Relaxed point defects in PdSe (P42/m)

Each is one defect in a periodic cell, named by the atoms that it adds and removes. Nearby atoms may have rearranged, and its site needn't be the most stable one. Unless it was free, the lattice is the bulk crystal's, which may come from another functional.

One Se vacancy (Pd24Se23), relaxed in r2SCAN+rVV10:
47
Lattice="-6.7562 6.7562 0 0 -6.7562 6.9323 6.7562 6.7562 6.9323" pbc="T T T"
Pd 0.011 0.016 1.582
Se -2.035 1.304 1.837
Se -4.698 5.468 1.836
Pd 1.693 3.525 3.392
Pd -3.46 6.839 3.424
Pd -3.347 -0.022 3.466
Pd -1.708 3.103 3.5
Pd -5.029 3.618 3.488
Se 2.06 5.381 5.005
Se -4.687 5.48 5.048
Se -2.09 8.072 5.041
Se -2.115 1.262 5.11
Pd -0.007 6.73 5.157
Pd -0.025 -0.047 5.323
Se 1.277 2.059 5.317
Se -1.325 4.659 5.339
Se 1.31 8.807 5.332
Se -1.281 11.441 5.344
Se -5.453 2.109 5.429
Se -1.224 -2.196 5.472
Pd 3.151 1.774 6.921
Pd -0.008 3.379 6.93
Pd -3.19 4.966 6.917
Pd 3.595 4.967 6.91
Pd 3.169 8.511 6.923
Pd 0.022 10.131 6.933
Pd -3.137 -1.845 6.966
Pd -3.631 1.849 6.952
Pd 0.114 -3.455 7.144
Se 1.3 2.08 8.523
Se -1.314 4.695 8.515
Se 5.467 4.685 8.522
Se 1.323 8.835 8.543
Se -1.312 -2.091 8.611
Pd -0.029 0.015 8.683
Pd 0 6.766 8.662
Se 2.017 -1.372 8.759
Se 4.668 1.324 8.802
Se -2.109 1.367 8.8
Se 2.083 5.441 8.799
Pd 3.361 -0.055 10.36
Pd -1.756 3.188 10.397
Pd 5.044 3.165 10.433
Pd 1.761 3.586 10.4
Se 4.668 1.264 11.972
Se 2.122 5.427 12.006
Pd 0.034 6.771 12.203
